Relaxed structures: P-62m TaN(10-10) on C2/m CuAl(11-2)

7 cells of TaN(10-10) on 2 of CuAl(11-2), with [1-219] along [111]; the film is strained by +4.6% and −2.6% in the plane and −0.4% along its normal. The learned potential PET-MAD placed the film on the substrate, for up to three pairs of terminations. DFT then relaxed up to 6 Å on each side of the interface, with the rest of the substrate held and the rest of the film rigid, and the same atoms of each slab alone.

The interface (50 Al, 50 Cu, 63 N and 63 Ta atoms), relaxed in r2SCAN+rVV10:
226
Lattice="-6.2922 8.5358 0 -6.3123 -8.5358 0 0 0 38.4" pbc="T T F"
Cu -10.741 1.138 6.847
Cu -4.439 1.138 6.847
Al -4.603 -5.048 7.226
Al -11.357 -1.171 7.182
Al -5.055 -1.171 7.182
Al -8.85 -0.246 7.178
Al -2.548 -0.246 7.178
Al -4.593 3.488 7.226
Cu -9.406 -2.795 7.283
Cu -3.104 -2.795 7.283
Al -7.322 -4.212 7.633
Cu -8.658 2.247 7.558
Cu -2.356 2.247 7.558
Al -7.312 4.324 7.633
Al -6.531 -7.497 7.979
Al -6.521 1.038 7.979
Cu -7.28 -1.73 8.121
Cu -7.27 6.806 8.121
Cu -5.272 -3.147 8.594
Cu -5.262 5.389 8.594
Cu -9.486 4.082 9.229
Cu -3.184 4.082 9.229
Al -10.244 1.5 9.318
Al -3.941 1.5 9.318
Al -9.511 -1.954 9.586
Al -3.209 -1.954 9.586
Cu -8.116 0.141 9.724
Cu -1.814 0.141 9.724
Al -7.729 -5.889 9.886
Al -7.719 2.647 9.886
Cu -7.305 -3.393 10.096
Al -5.928 -1.25 10.145
Cu -7.295 5.143 10.096
Al -5.918 7.286 10.145
Al -5.186 -4.796 10.549
Al -5.176 3.74 10.549
Cu -5.982 -7.312 10.633
Cu -5.972 1.224 10.633
Cu -10.222 -0.186 11.179
Cu -3.919 -0.186 11.179
Al -8.976 -4.08 11.729
Cu -8.183 -1.561 11.701
Cu -1.881 -1.561 11.701
Al -8.966 4.455 11.729
Al -8.198 0.922 12.118
Al -1.896 0.922 12.118
Cu -6.849 -5.488 12.242
Cu -6.839 3.048 12.242
Al -6.419 -2.978 12.405
Al -6.409 5.558 12.405
Cu -5.989 -0.468 12.568
Cu -5.978 8.068 12.568
Al -10.932 1.658 12.691
Al -4.63 1.658 12.691
Cu -4.645 -4.392 13.108
Al -10.164 -1.875 13.08
Al -3.862 -1.875 13.08
Cu -4.635 4.143 13.108
Cu -8.9 2.794 13.632
Cu -2.576 2.776 13.695
Cu -6.908 -7.225 14.17
Cu -6.857 1.397 14.163
Al -7.677 -1.203 14.251
Al -1.357 -1.211 14.321
Cu -5.56 -2.541 14.695
Al -6.897 3.864 14.684
Al -6.839 -4.714 14.811
Cu -5.534 5.952 14.83
Al -11.349 -0.145 14.864
Al -5.177 -0.062 15.018
Cu -4.646 2.477 15.022
Cu -4.695 -6.108 15.061
Al -3.321 -4.001 15.298
Al -9.542 -3.944 15.254
Cu -3.408 -1.573 15.545
Al -8.87 1.092 15.465
Al -2.715 0.966 15.618
Cu -9.549 -1.484 15.834
Cu -7.503 -2.807 16.333
Cu -7.605 5.64 16.352
Al -6.498 -7.12 16.514
Cu -7.088 -0.401 16.701
Cu -5.358 4.265 16.674
Cu -5.314 -3.752 16.829
Al -6.268 1.954 16.754
Cu -10.559 0.381 17.099
Al -5.585 6.769 17.332
Cu -4.637 0.222 17.472
Al -10.38 2.782 17.479
Cu -9.588 -3.312 17.695
Al -2.473 -1.061 17.65
Al -7.349 -4.884 17.756
Cu -8.319 1.4 17.877
Cu -3.125 -3.558 18.05
Cu -2.019 1.349 18.076
Al -5.817 -1.784 18.518
Al -8.78 -0.945 18.532
Al -4.086 3.006 18.546
Al -6.848 4.221 18.55
Cu -5.691 -6.994 18.721
Ta -0.889 -1.173 19.82
Ta -6.354 1.251 19.775
Ta -5.439 -4.621 19.87
Ta -8.167 -3.524 19.939
N -4.774 -2.737 19.899
N -7.433 -1.635 19.878
Ta -3.697 0.093 19.896
N -2.986 1.978 19.887
Ta -9.096 2.62 19.922
N -5.647 3.155 19.871
N -8.286 4.435 19.867
Ta -4.536 6.126 19.881
N -10.106 -0.582 19.99
N -6.626 -7.884 20.069
Ta -3.208 -2.956 21.314
Ta -1.415 1.88 21.349
Ta -5.908 -1.738 21.393
Ta -8.605 -0.575 21.411
Ta -11.302 0.605 21.358
Ta -4.108 3.098 21.384
Ta -6.79 4.328 21.386
N -5.831 -5.731 21.584
N -8.515 -4.551 21.642
N -6.716 0.365 21.59
N -9.428 1.552 21.616
N -7.594 6.432 21.596
N -3.997 -0.878 21.651
N -4.895 5.184 21.652
N -4.893 -3.323 22.593
N -7.606 -2.113 22.624
N -10.302 -0.91 22.641
N -0.392 0.321 22.636
N -3.092 1.545 22.61
N -5.806 2.759 22.613
N -8.514 3.992 22.585
Ta -4.127 -5.416 22.838
Ta -7.714 1.903 22.85
Ta -6.807 -4.198 22.859
Ta -9.51 -2.992 22.884
Ta -2.3 -0.536 22.874
Ta -5.005 0.686 22.862
Ta -5.899 6.763 22.875
N -5.663 -5.331 24.347
N -9.263 1.991 24.348
Ta -8.159 4.938 24.35
Ta -6.359 -7.247 24.365
N -8.36 -4.12 24.361
Ta -4.555 -2.374 24.357
Ta -7.256 -1.149 24.368
N -3.863 -0.456 24.358
Ta -9.957 0.074 24.369
N -6.562 0.765 24.351
Ta -2.748 2.505 24.361
Ta -5.454 3.72 24.363
N -4.758 5.632 24.365
N -7.457 6.848 24.355
Ta -4.115 -5.429 25.842
Ta -6.814 -4.21 25.842
Ta -9.514 -2.99 25.842
Ta -2.308 -0.551 25.842
Ta -5.008 0.668 25.842
Ta -7.707 1.887 25.842
Ta -5.901 6.765 25.842
N -4.909 -3.338 26.112
N -7.608 -2.119 26.112
N -10.307 -0.899 26.112
N -0.403 0.32 26.112
N -3.102 1.539 26.112
N -5.802 2.759 26.112
N -8.501 3.978 26.112
N -5.812 -5.777 27.073
N -8.512 -4.558 27.073
N -4.006 -0.899 27.073
N -6.705 0.32 27.073
N -9.405 1.539 27.073
N -4.899 5.198 27.073
N -7.599 6.417 27.073
Ta -3.207 -2.996 27.352
Ta -5.907 -1.777 27.352
Ta -8.606 -0.557 27.352
Ta -11.306 0.662 27.352
Ta -1.401 1.881 27.352
Ta -4.1 3.101 27.352
Ta -6.8 4.32 27.352
Ta -5.463 -4.815 28.819
Ta -8.163 -3.596 28.819
Ta -0.957 -1.157 28.819
Ta -3.657 0.062 28.819
Ta -6.356 1.282 28.819
Ta -9.056 2.501 28.819
Ta -4.55 6.16 28.819
N -6.559 -7.776 28.855
N -4.753 -2.898 28.855
N -7.452 -1.679 28.855
N -10.152 -0.459 28.855
N -2.946 1.979 28.855
N -5.646 3.199 28.855
N -8.345 4.418 28.855
Ta -7.694 -6.597 30.338
Ta -3.188 -2.939 30.338
Ta -5.887 -1.72 30.338
Ta -8.587 -0.5 30.338
Ta -11.286 0.719 30.338
Ta -4.081 3.158 30.338
Ta -6.78 4.377 30.338
N -5.809 -5.707 30.686
N -8.509 -4.488 30.686
N -4.003 -0.83 30.686
N -6.702 0.39 30.686
N -9.402 1.609 30.686
N -4.896 5.267 30.686
N -7.596 6.487 30.686
Ta -4.031 -5.193 31.582
Ta -6.731 -3.974 31.582
N -4.834 -3.253 31.638
Ta -9.43 -2.755 31.582
N -7.533 -2.033 31.638
N -10.233 -0.814 31.638
Ta -2.224 -0.316 31.582
N -0.328 0.406 31.638
Ta -4.924 0.904 31.582
N -3.027 1.625 31.638
Ta -7.624 2.123 31.582
N -5.727 2.844 31.638
N -8.426 4.064 31.638
Ta -5.817 7.001 31.582

The strained slab of P-62m TaN(10-10) alone (63 N and 63 Ta atoms), relaxed in r2SCAN+rVV10:
126
Lattice="-6.2922 8.5358 0 -6.3123 -8.5358 0 0 0 25.6" pbc="T T F"
N -6.537 -7.784 7.04
Ta -5.383 -4.703 6.962
Ta -8.082 -3.483 6.962
N -4.731 -2.907 7.04
Ta -10.782 -2.264 6.962
N -7.43 -1.688 7.04
Ta -0.877 -1.044 6.962
N -10.13 -0.468 7.04
Ta -3.577 0.175 6.962
Ta -6.276 1.394 6.962
N -2.924 1.971 7.04
Ta -8.976 2.614 6.962
N -5.624 3.19 7.04
N -8.323 4.409 7.04
Ta -7.681 -6.653 8.397
Ta -3.175 -2.995 8.397
Ta -5.875 -1.776 8.397
Ta -8.574 -0.556 8.397
Ta -11.274 0.663 8.397
Ta -4.068 3.102 8.397
Ta -6.768 4.321 8.397
N -5.77 -5.702 8.652
N -8.469 -4.483 8.652
N -3.963 -0.825 8.653
N -6.663 0.394 8.653
N -9.362 1.614 8.653
N -4.856 5.272 8.652
N -7.556 6.491 8.653
N -4.853 -3.306 9.698
N -7.552 -2.087 9.698
N -10.252 -0.867 9.698
N -0.347 0.352 9.698
N -3.046 1.572 9.698
N -5.746 2.791 9.698
N -8.445 4.01 9.698
Ta -4.067 -5.39 9.921
Ta -6.767 -4.17 9.921
Ta -9.466 -2.951 9.921
Ta -2.261 -0.512 9.921
Ta -4.96 0.707 9.921
Ta -7.66 1.927 9.921
Ta -5.854 6.804 9.921
Ta -6.317 -7.223 11.43
N -5.622 -5.309 11.417
N -8.322 -4.09 11.416
Ta -4.511 -2.345 11.43
Ta -7.21 -1.126 11.43
N -3.816 -0.432 11.416
Ta -9.91 0.094 11.43
N -6.515 0.788 11.417
N -9.215 2.007 11.417
Ta -2.704 2.532 11.43
Ta -5.404 3.752 11.43
Ta -8.103 4.971 11.43
N -4.709 5.665 11.417
N -7.409 6.885 11.417
Ta -4.071 -5.404 12.907
Ta -6.77 -4.185 12.907
Ta -9.47 -2.965 12.907
Ta -2.264 -0.526 12.907
Ta -4.964 0.693 12.907
Ta -7.663 1.912 12.907
Ta -5.857 6.79 12.907
N -4.864 -3.313 13.176
N -7.564 -2.094 13.176
N -10.263 -0.874 13.176
N -0.358 0.345 13.176
N -3.058 1.564 13.176
N -5.757 2.784 13.176
N -8.457 4.003 13.176
N -5.768 -5.752 14.137
N -8.468 -4.532 14.137
N -3.962 -0.874 14.137
N -6.661 0.345 14.137
N -9.361 1.565 14.137
N -4.855 5.223 14.137
N -7.554 6.442 14.137
Ta -7.669 -6.629 14.416
Ta -3.163 -2.971 14.416
Ta -5.862 -1.752 14.416
Ta -8.562 -0.532 14.416
Ta -11.261 0.687 14.416
Ta -4.056 3.126 14.416
Ta -6.756 4.345 14.416
N -6.515 -7.751 15.92
Ta -5.419 -4.79 15.884
Ta -8.118 -3.571 15.884
N -4.708 -2.873 15.92
Ta -10.818 -2.351 15.884
N -7.408 -1.654 15.92
Ta -0.913 -1.132 15.884
N -10.107 -0.434 15.92
Ta -3.613 0.088 15.884
Ta -6.312 1.307 15.884
N -2.902 2.004 15.92
Ta -9.011 2.526 15.884
N -5.601 3.224 15.92
N -8.301 4.443 15.92
Ta -7.649 -6.572 17.403
Ta -3.143 -2.914 17.403
Ta -5.843 -1.695 17.403
Ta -8.542 -0.475 17.403
Ta -11.242 0.744 17.403
Ta -4.036 3.183 17.403
Ta -6.736 4.402 17.403
N -5.765 -5.682 17.751
N -8.464 -4.463 17.751
N -3.959 -0.805 17.751
N -6.658 0.415 17.751
N -9.358 1.634 17.751
N -4.852 5.292 17.751
N -7.551 6.512 17.751
Ta -3.987 -5.168 18.647
Ta -6.686 -3.949 18.647
Ta -9.386 -2.73 18.647
Ta -2.18 -0.291 18.647
Ta -4.88 0.929 18.647
Ta -7.579 2.148 18.647
Ta -5.773 7.026 18.647
N -6.596 -8.105 18.703
N -4.79 -3.228 18.703
N -7.489 -2.008 18.703
N -10.188 -0.789 18.703
N -2.983 1.65 18.703
N -5.683 2.869 18.703
N -8.382 4.089 18.703
